Relaxed crystal structures

Ca2ZnAsN (P21/m), relaxed in r2SCAN:
{"group": "P2_1/m", "cell": {"a": 6.676, "b": 3.842, "c": 7.996, "beta": 107.52}, "sites": [["Ca", "2e", 0.1767, 0.25, 0.3725], ["Ca", "2e", 0.191, 0.25, 0.9661], ["Zn", "2e", 0.5339, 0.25, 0.7497], ["As", "2e", 0.6931, 0.25, 0.3034], ["N", "2e", 0.8327, 0.25, 0.8286]]}

Ca2ZnAsN (P4/mmm), relaxed in r2SCAN:
{"group": "P4/mmm", "cell": {"a": 4.869, "c": 3.897}, "sites": [["N", "1a", 0, 0, 0], ["Zn", "1b", 0, 0, 0.5], ["Ca", "2f", 0, 0.5, 0], ["As", "1d", 0.5, 0.5, 0.5]]}

LiMgBN2 (I-4m2), relaxed in r2SCAN:
{"group": "I-4m2", "cell": {"a": 3.77, "c": 8.86}, "sites": [["Li", "2a", 0, 0, 0], ["Mg", "2b", 0, 0, 0.5], ["B", "2c", 0, 0.5, 0.25], ["N", "4f", 0, 0.5, 0.0992]]}

Ba3SbN (Pnma), relaxed in r2SCAN:
{"group": "Pnma", "cell": {"a": 7.78, "b": 11.043, "c": 7.796}, "sites": [["N", "4b", 0, 0, 0.5], ["Sb", "4c", 0.0063, 0.25, 0.9993], ["Ba", "4c", 0.4989, 0.25, 0.0254], ["Ba", "8d", 0.2688, 0.0128, 0.7311]]}

Ca2MgAsN (P21/m), relaxed in r2SCAN:
{"group": "P2_1/m", "cell": {"a": 6.973, "b": 3.909, "c": 7.618, "beta": 104}, "sites": [["Ca", "2e", 0.1233, 0.25, 0.3641], ["Ca", "2e", 0.19, 0.25, 0.9633], ["Mg", "2e", 0.5576, 0.25, 0.695], ["As", "2e", 0.684, 0.25, 0.3249], ["N", "2e", 0.8459, 0.25, 0.8285]]}
